Relaxed structures: Os(0001) on NbC(001) (rock salt structure)

The metal film is strained to fit the substrate, and the learned potential PET-MAD placed it. DFT then relaxed the substrate's upper half and the film's two nearest planes, with the rest of the film rigid.

The interface (40 C, 40 Nb and 60 Os atoms), relaxed in r2SCAN+rVV10:
140
Lattice="3.1645 9.4936 0 -9.4936 3.1645 0 0 0 26.4886" pbc="T T F"
C -6.33 3.163 5.5
C -3.165 3.163 5.5
C -0.001 3.163 5.5
C -6.33 6.328 5.5
C -3.165 6.328 5.5
C -0.001 6.328 5.5
C -6.33 9.492 5.5
C -3.165 9.492 5.5
C -0.001 9.492 5.5
C 3.164 9.492 5.5
Nb -4.747 1.582 5.676
Nb -1.583 1.582 5.676
Nb -7.912 4.746 5.676
Nb -4.747 4.746 5.676
Nb -1.583 4.746 5.676
Nb 1.582 4.746 5.676
Nb -4.747 7.911 5.676
Nb -1.583 7.911 5.676
Nb 1.582 7.911 5.676
Nb -4.747 11.075 5.676
Nb 0 0 7.774
C -4.747 1.582 7.774
C -1.582 1.582 7.774
Nb -6.329 3.164 7.774
Nb -3.164 3.164 7.774
Nb 0 3.164 7.774
C -7.911 4.747 7.774
C -4.747 4.747 7.774
C -1.582 4.747 7.774
C 1.582 4.747 7.774
Nb -6.329 6.329 7.774
Nb -3.165 6.329 7.774
Nb 0 6.329 7.774
C -4.747 7.911 7.774
C -1.582 7.911 7.774
C 1.582 7.911 7.774
Nb -6.329 9.494 7.774
Nb -3.164 9.494 7.774
Nb 0 9.494 7.774
C -4.747 11.076 7.774
Nb -4.748 4.768 9.899
Nb -4.729 1.577 9.982
Nb -1.547 1.56 9.951
C -9.481 3.17 10.014
C -6.311 3.165 10.034
C -3.158 3.171 10.043
C 0.009 3.164 10.044
Nb -7.874 4.747 9.991
Nb -1.599 4.771 10.041
Nb 1.582 4.755 9.97
C -6.33 6.331 10.03
C -3.171 6.32 10.029
C -0.003 6.312 10.017
Nb -4.757 7.893 9.979
Nb -1.588 7.896 9.959
Nb 1.575 7.906 9.951
C -6.327 9.495 10.015
C -3.167 9.494 10
C -0.005 9.489 9.995
Nb -4.762 11.074 9.953
Nb -3.177 9.484 12.144
Nb -3.053 3.019 12.172
Nb -6.374 3.069 12.175
Nb 0.114 3.157 12.225
Nb -6.309 6.427 12.216
Nb -3.154 6.399 12.22
Nb -0.038 6.356 12.2
Nb -0.018 9.444 12.155
Nb -6.353 9.523 12.193
Nb 3.13 9.476 12.179
C -1.561 11.027 12.22
C -4.691 11.055 12.228
C -1.584 1.505 12.263
C -1.618 4.805 12.332
C 1.567 4.794 12.271
C 1.643 7.912 12.264
C -4.798 7.956 12.343
C -7.873 4.734 12.445
C -1.613 7.916 12.467
C -4.625 4.353 13.229
Os -1.561 10.636 14.307
Os -1.955 0.952 14.399
Os 1.098 5.348 14.398
Os -1.706 5.605 14.43
Os 2.327 7.905 14.402
Os -4.37 10.836 14.358
Os -4.532 5.91 14.537
Os -0.378 8.073 14.46
Os -3.009 8.216 14.489
Os -5.676 8.339 14.479
Os -8.707 3.878 14.555
Os -7.325 6.067 14.609
Os -0.577 3.199 14.686
Os -3.308 3.457 14.692
Os -5.989 3.638 14.668
Os -3.324 1.741 16.63
Os -0.331 6.408 16.626
Os 1.08 8.753 16.597
Os -1.645 8.961 16.603
Os -4.37 9.166 16.595
Os -7.096 9.367 16.584
Os -2.906 11.444 16.619
Os -5.672 11.686 16.6
Os -0.578 1.531 16.666
Os 0.897 3.906 16.676
Os -1.85 4.137 16.703
Os -4.595 4.347 16.743
Os -7.331 4.513 16.713
Os -3.088 6.626 16.657
Os -5.864 6.842 16.665
Os -1.997 0.858 18.758
Os -0.521 3.179 18.758
Os -3.263 3.39 18.758
Os -6.006 3.601 18.758
Os -8.748 3.812 18.758
Os 0.956 5.499 18.758
Os -1.786 5.71 18.758
Os -4.529 5.921 18.758
Os -7.272 6.132 18.758
Os 2.433 7.82 18.758
Os -0.31 8.031 18.758
Os -3.052 8.242 18.758
Os -5.795 8.453 18.758
Os -1.576 10.563 18.758
Os -4.318 10.774 18.758
Os -0.591 1.561 20.914
Os -3.334 1.772 20.914
Os 0.886 3.882 20.914
Os -1.857 4.093 20.914
Os -4.599 4.304 20.914
Os -7.342 4.515 20.914
Os -0.38 6.414 20.914
Os -3.123 6.625 20.914
Os -5.865 6.836 20.914
Os 1.097 8.734 20.914
Os -1.646 8.945 20.914
Os -4.388 9.156 20.914
Os -7.131 9.367 20.914
Os -2.912 11.477 20.914
Os -5.654 11.688 20.914

The substrate's slab alone (40 C and 40 Nb atoms), relaxed in r2SCAN+rVV10:
80
Lattice="3.1645 9.4936 0 -9.4936 3.1645 0 0 0 26.4886" pbc="T T F"
C -6.33 3.163 5.5
C -3.165 3.163 5.5
C -0.001 3.163 5.5
C -6.33 6.328 5.5
C -3.165 6.328 5.5
C -0.001 6.328 5.5
C -6.33 9.492 5.5
C -3.165 9.492 5.5
C -0.001 9.492 5.5
C 3.164 9.492 5.5
Nb -4.747 1.582 5.676
Nb -1.583 1.582 5.676
Nb -7.912 4.746 5.676
Nb -4.747 4.746 5.676
Nb -1.583 4.746 5.676
Nb 1.582 4.746 5.676
Nb -4.747 7.911 5.676
Nb -1.583 7.911 5.676
Nb 1.582 7.911 5.676
Nb -4.747 11.075 5.676
Nb 0 0 7.774
C -4.747 1.582 7.774
C -1.582 1.582 7.774
Nb -6.329 3.164 7.774
Nb -3.164 3.164 7.774
Nb 0 3.164 7.774
C -7.911 4.747 7.774
C -4.747 4.747 7.774
C -1.582 4.747 7.774
C 1.582 4.747 7.774
Nb -6.329 6.329 7.774
Nb -3.165 6.329 7.774
Nb 0 6.329 7.774
C -4.747 7.911 7.774
C -1.582 7.911 7.774
C 1.582 7.911 7.774
Nb -6.329 9.494 7.774
Nb -3.164 9.494 7.774
Nb 0 9.494 7.774
C -4.747 11.076 7.774
Nb -1.583 1.581 9.941
Nb -7.912 4.745 9.941
Nb -4.748 4.745 9.941
Nb -1.583 4.745 9.941
Nb 1.581 4.745 9.941
Nb -4.748 7.91 9.941
Nb -1.583 7.91 9.941
Nb 1.581 7.91 9.941
Nb -4.748 11.074 9.941
Nb -1.583 11.074 9.941
C -6.33 3.163 10.056
C -3.166 3.163 10.056
C -0.001 3.163 10.056
C -6.33 6.328 10.056
C -3.166 6.327 10.056
C -0.001 6.327 10.056
C -6.33 9.492 10.056
C -3.166 9.492 10.056
C -0.001 9.492 10.056
C 3.163 9.492 10.056
Nb -6.33 3.163 12.106
Nb -3.166 3.163 12.106
Nb -0.001 3.163 12.106
Nb -6.33 6.328 12.106
Nb -3.166 6.328 12.106
Nb -0.001 6.328 12.106
Nb -6.33 9.492 12.106
Nb -3.166 9.492 12.106
Nb -0.001 9.492 12.106
Nb 3.163 9.492 12.106
C -1.583 1.581 12.273
C -7.913 4.745 12.273
C -4.748 4.745 12.273
C -1.583 4.745 12.273
C 1.581 4.745 12.273
C -4.748 7.91 12.273
C -1.583 7.91 12.273
C 1.581 7.91 12.273
C -4.748 11.074 12.273
C -1.583 11.074 12.273

The strained film alone (60 Os atoms), relaxed in r2SCAN+rVV10:
60
Lattice="3.1645 9.4936 0 -9.4936 3.1645 0 0 0 26.4886" pbc="T T F"
Os -2.378 1.225 14.714
Os -0.902 3.546 14.714
Os -3.644 3.757 14.714
Os -6.387 3.968 14.714
Os -9.129 4.179 14.714
Os 0.575 5.867 14.714
Os -2.167 6.078 14.714
Os -4.91 6.289 14.714
Os -7.653 6.5 14.714
Os 2.052 8.187 14.714
Os -0.691 8.398 14.714
Os -3.433 8.609 14.714
Os -6.176 8.82 14.714
Os -1.956 10.93 14.714
Os -4.699 11.141 14.714
Os -0.962 1.934 16.775
Os -3.705 2.145 16.775
Os -6.447 2.356 16.775
Os 0.515 4.254 16.775
Os -2.228 4.465 16.775
Os -4.97 4.676 16.775
Os -7.713 4.887 16.775
Os 1.992 6.575 16.775
Os -0.751 6.786 16.775
Os -3.494 6.997 16.775
Os -6.236 7.208 16.775
Os 0.726 9.107 16.775
Os -2.017 9.318 16.775
Os -4.759 9.528 16.775
Os -6.025 12.06 16.775
Os -2.383 1.224 18.895
Os -0.906 3.545 18.895
Os -3.648 3.756 18.895
Os -6.391 3.967 18.895
Os -9.134 4.178 18.895
Os 0.571 5.865 18.895
Os -2.172 6.077 18.895
Os -4.914 6.287 18.895
Os -7.657 6.498 18.895
Os 2.048 8.186 18.895
Os -0.695 8.397 18.895
Os -3.437 8.608 18.895
Os -6.18 8.819 18.895
Os -1.961 10.929 18.895
Os -4.703 11.14 18.895
Os -0.976 1.927 21.051
Os -3.719 2.138 21.051
Os -6.461 2.349 21.051
Os 0.501 4.248 21.051
Os -2.242 4.459 21.051
Os -4.984 4.67 21.051
Os -7.727 4.881 21.051
Os 1.978 6.569 21.051
Os -0.765 6.78 21.051
Os -3.508 6.991 21.051
Os -6.25 7.202 21.051
Os 0.712 9.1 21.051
Os -2.031 9.311 21.051
Os -4.773 9.522 21.051
Os -6.039 12.054 21.051
